Relaxed structures from a DFT study of these cases, among others:
- the reaction Zn* + F* + CH3OH(g) → Zn(OCH3)* + HF(g) at a top Zn atom (originally bonded to 5 F) on ZnF2(110)
- the reaction Zn(OCH3)* + F* → Zn vacancy + ZnF(OCH3)(g) at a top Zn atom (originally bonded to 5 F) on ZnF2(110)
- the reaction Zn* + 2 F* → Zn vacancy + ZnF2(g) at a top Zn atom (originally bonded to 5 F) on ZnF2(110)
- the reaction Zn* + 2 F* + CH3OH(g) → Zn vacancy + ZnF(OCH3)(g) + HF(g) at a top Zn atom (originally bonded to 5 F) on ZnF2(110)
- the vacancy left by removing a top Zn atom (originally bonded to 5 F) and 2 F on ZnF2(110)
- the etch reaction ZnF2(s) + CH3OH(g) → ZnF(OCH3)(g) + HF(g) of bulk ZnF2 (P42/mnm)
- the reaction Zn* + F* + Si(CH3)3(OCH3)(g) → Zn(OCH3)* + SiF(CH3)3(g) at a top Zn atom (originally bonded to 5 F) on ZnF2(110)
- the reaction Zn* + 2 F* + Si(CH3)3(OCH3)(g) → Zn vacancy + ZnF(OCH3)(g) + SiF(CH3)3(g) at a top Zn atom (originally bonded to 5 F) on ZnF2(110)

They can include metastable forms and reference structures, such as a clean host or a free molecule. Learned potentials proposed many of the starting structures, and made any amorphous part.

A slab (1 C, 95 F, 3 H, 1 O and 48 Zn atoms), relaxed in r2SCAN+rVV10 with the first 40 atoms held:
148
Lattice="13.2354 0 0 6.6177 12.4841 0 0 0 30" pbc="T T F"
F 0.038 0 6
F 6.654 0 6
F 6.655 3.121 6
F 13.273 3.121 6
F 6.655 6.242 6
F 13.272 6.242 6
F 6.656 9.364 6
F 13.272 9.363 6
F 4.474 1.561 6.997
F 11.092 1.561 6.997
F 4.474 4.682 6.997
F 11.091 4.682 6.997
F 4.474 7.803 6.997
F 11.091 7.803 6.997
F 11.091 10.924 6.997
F 17.709 10.924 6.997
Zn 6.56 1.561 7.133
Zn 13.178 1.561 7.133
Zn 6.56 4.682 7.133
Zn 13.178 4.682 7.133
Zn 6.56 7.803 7.133
Zn 13.178 7.803 7.133
Zn 6.56 10.924 7.133
Zn 13.178 10.924 7.133
F 2.024 1.561 7.246
F 8.642 1.561 7.245
F 8.642 4.682 7.246
F 15.259 4.682 7.246
F 8.642 7.803 7.246
F 15.259 7.803 7.245
F 8.642 10.924 7.246
F 15.259 10.924 7.246
Zn 3.267 0 7.312
Zn 9.885 0 7.311
Zn 3.267 3.121 7.311
Zn 9.884 3.121 7.311
Zn 9.884 6.242 7.312
Zn 16.502 6.242 7.311
Zn 9.884 9.363 7.312
Zn 16.502 9.363 7.311
F 6.456 0.001 8.56
F 13.074 0.001 8.56
F 6.457 3.121 8.56
F 13.074 3.122 8.56
F 6.46 6.242 8.562
F 13.078 6.242 8.558
F 6.46 9.365 8.562
F 13.079 9.364 8.559
F 10.038 0 9.264
F 3.42 3.122 9.264
F 10.03 3.124 9.265
F 3.422 6.243 9.264
F 10.036 6.241 9.265
F 10.035 9.365 9.265
F 16.657 9.363 9.264
F 10.03 12.481 9.265
F 1.323 1.562 10.433
F 7.941 1.56 10.433
F 7.942 4.676 10.43
F 14.565 4.676 10.421
F 7.949 7.803 10.417
F 14.57 7.803 10.422
F 7.942 10.93 10.43
F 14.565 10.931 10.42
Zn 0 0.003 10.559
Zn 3.31 1.559 10.556
Zn 9.928 1.563 10.556
Zn 6.619 3.12 10.559
Zn 13.237 3.124 10.56
Zn 3.317 4.682 10.559
Zn 9.93 4.685 10.563
Zn 6.634 6.244 10.564
Zn 13.25 6.242 10.555
Zn 9.943 7.803 10.558
Zn 16.558 7.803 10.558
Zn 6.634 9.362 10.564
Zn 13.25 9.364 10.556
Zn 9.93 10.921 10.563
Zn 16.553 10.924 10.558
Zn 13.237 12.482 10.56
F 5.298 1.559 10.685
F 11.916 1.563 10.685
F 5.306 4.69 10.7
F 11.917 4.69 10.691
F 5.312 7.803 10.699
F 11.927 7.803 10.682
F 11.917 10.917 10.692
F 18.542 10.916 10.7
F 9.825 0.002 11.849
F 3.207 3.12 11.849
F 16.449 6.243 11.85
F 16.448 9.364 11.849
F 3.211 0 11.852
F 9.827 3.122 11.851
F 9.782 6.247 11.853
F 9.782 9.359 11.853
F 13.456 6.226 12.548
F 13.456 9.38 12.548
F 0.162 0.007 12.56
F 6.78 3.115 12.56
F 13.398 3.126 12.56
F 6.845 6.257 12.571
F 6.846 9.35 12.572
F 13.397 12.481 12.56
F 11.284 7.803 13.665
Zn 9.962 0.003 13.802
Zn 3.341 3.12 13.802
Zn 9.971 3.133 13.803
F 4.603 4.671 13.841
Zn 3.382 6.247 13.801
Zn 9.949 6.28 13.805
F 4.631 7.804 13.842
Zn 9.948 9.327 13.805
Zn 16.614 9.359 13.801
F 17.839 10.934 13.843
Zn 9.973 12.473 13.804
F 4.589 1.554 13.873
F 11.207 1.569 13.872
F 11.198 4.714 13.854
F 11.198 10.89 13.854
Zn 6.673 1.553 13.989
Zn 13.291 1.569 13.988
Zn 6.678 4.671 13.979
Zn 13.291 4.696 13.98
Zn 6.76 7.804 13.998
Zn 13.311 7.803 13.954
Zn 6.678 10.936 13.981
Zn 13.292 10.911 13.98
F 2.14 1.56 14.125
F 8.759 1.562 14.126
F 8.751 4.665 14.145
F 15.392 4.692 14.14
F 15.405 7.803 14.138
F 8.751 10.943 14.144
F 15.391 10.917 14.139
O 8.858 7.804 14.502
F 13.186 0.009 15.126
F 6.568 3.114 15.125
F 13.186 3.137 15.116
F 6.523 6.229 15.125
F 13.176 6.257 15.113
F 13.178 9.349 15.113
F 6.526 9.378 15.126
F 13.184 12.47 15.117
C 8.943 7.803 15.967
H 8.435 6.918 16.347
H 9.994 7.8 16.271
H 8.441 8.692 16.347

A slab (1 C, 95 F, 3 H, 1 O and 48 Zn atoms), relaxed in r2SCAN+rVV10 with the first 40 atoms held:
148
Lattice="13.2354 0 0 6.6177 12.4841 0 0 0 30" pbc="T T F"
F 0.038 0 6
F 6.654 0 6
F 6.655 3.121 6
F 13.273 3.121 6
F 6.655 6.242 6
F 13.272 6.242 6
F 6.656 9.364 6
F 13.272 9.363 6
F 4.474 1.561 6.997
F 11.092 1.561 6.997
F 4.474 4.682 6.997
F 11.091 4.682 6.997
F 4.474 7.803 6.997
F 11.091 7.803 6.997
F 11.091 10.924 6.997
F 17.709 10.924 6.997
Zn 6.56 1.561 7.133
Zn 13.178 1.561 7.133
Zn 6.56 4.682 7.133
Zn 13.178 4.682 7.133
Zn 6.56 7.803 7.133
Zn 13.178 7.803 7.133
Zn 6.56 10.924 7.133
Zn 13.178 10.924 7.133
F 2.024 1.561 7.246
F 8.642 1.561 7.245
F 8.642 4.682 7.246
F 15.259 4.682 7.246
F 8.642 7.803 7.246
F 15.259 7.803 7.245
F 8.642 10.924 7.246
F 15.259 10.924 7.246
Zn 3.267 0 7.312
Zn 9.885 0 7.311
Zn 3.267 3.121 7.311
Zn 9.884 3.121 7.311
Zn 9.884 6.242 7.312
Zn 16.502 6.242 7.311
Zn 9.884 9.363 7.312
Zn 16.502 9.363 7.311
F 6.456 0.001 8.56
F 13.074 0 8.56
F 6.456 3.122 8.56
F 13.074 3.122 8.56
F 6.46 6.242 8.562
F 13.079 6.242 8.558
F 6.46 9.364 8.562
F 13.079 9.364 8.558
F 10.039 0 9.264
F 3.422 3.122 9.264
F 10.031 3.124 9.265
F 3.423 6.242 9.264
F 10.036 6.241 9.265
F 10.037 9.365 9.265
F 16.658 9.363 9.264
F 10.031 12.482 9.265
F 1.324 1.562 10.431
F 7.942 1.56 10.431
F 7.942 4.676 10.429
F 14.566 4.675 10.419
F 7.95 7.803 10.417
F 14.571 7.803 10.421
F 7.942 10.929 10.429
F 14.566 10.93 10.419
Zn 0.002 0.002 10.559
Zn 3.311 1.559 10.556
Zn 9.929 1.563 10.555
Zn 6.619 3.119 10.559
Zn 13.238 3.124 10.559
Zn 3.318 4.682 10.558
Zn 9.931 4.685 10.563
Zn 6.635 6.244 10.563
Zn 13.251 6.241 10.555
Zn 9.944 7.803 10.558
Zn 16.559 7.803 10.558
Zn 6.635 9.362 10.563
Zn 13.251 9.364 10.555
Zn 9.931 10.921 10.563
Zn 16.553 10.924 10.558
Zn 13.238 12.482 10.56
F 5.299 1.559 10.686
F 11.917 1.563 10.685
F 5.307 4.69 10.7
F 11.918 4.689 10.692
F 5.313 7.803 10.7
F 11.928 7.803 10.682
F 11.918 10.916 10.692
F 18.543 10.916 10.7
F 9.825 0.002 11.849
F 3.207 3.119 11.849
F 16.447 6.243 11.849
F 16.448 9.363 11.849
F 3.209 0 11.851
F 9.828 3.122 11.851
F 9.782 6.247 11.853
F 9.783 9.358 11.853
F 13.459 6.226 12.548
F 13.458 9.38 12.548
F 0.166 0.007 12.56
F 6.783 3.115 12.56
F 13.4 3.126 12.56
F 6.848 6.256 12.571
F 6.847 9.35 12.571
F 13.401 12.48 12.56
F 11.285 7.802 13.665
Zn 9.961 0.002 13.801
Zn 3.346 3.119 13.801
Zn 9.974 3.133 13.803
F 4.605 4.671 13.836
Zn 3.38 6.247 13.8
Zn 9.947 6.279 13.805
F 4.632 7.802 13.838
Zn 9.951 9.326 13.805
Zn 16.617 9.359 13.8
F 17.84 10.936 13.838
Zn 9.972 12.473 13.803
F 4.59 1.552 13.869
F 11.208 1.568 13.87
F 11.198 4.716 13.854
F 11.199 10.891 13.853
Zn 6.674 1.553 13.988
Zn 13.292 1.569 13.988
Zn 6.679 4.671 13.979
Zn 13.293 4.695 13.98
Zn 6.76 7.803 13.996
Zn 13.313 7.803 13.954
Zn 6.679 10.935 13.979
Zn 13.293 10.911 13.98
F 2.142 1.56 14.128
F 8.76 1.563 14.127
F 8.751 4.663 14.145
F 15.395 4.69 14.142
F 15.407 7.804 14.14
F 8.752 10.941 14.146
F 15.394 10.915 14.142
O 8.858 7.804 14.501
F 13.187 0.008 15.124
F 6.563 3.113 15.124
F 13.184 3.136 15.116
F 6.524 6.229 15.124
F 13.18 6.257 15.113
F 13.177 9.349 15.113
F 6.521 9.377 15.124
F 13.185 12.47 15.116
C 8.942 7.806 15.966
H 8.431 6.923 16.348
H 9.992 7.8 16.271
H 8.442 8.697 16.344

A molecule (1 C, 1 F, 3 H, 1 O and 1 Zn atoms), relaxed in r2SCAN+rVV10:
7
pbc="F F F"
Zn -0.011 -0.164 -1.722
F 0.25 0.275 -3.363
O -0.333 -0.741 -0.111
C -0.032 0.016 1.05
H -0.331 -0.581 1.915
H -0.582 0.963 1.087
H 1.038 0.233 1.144
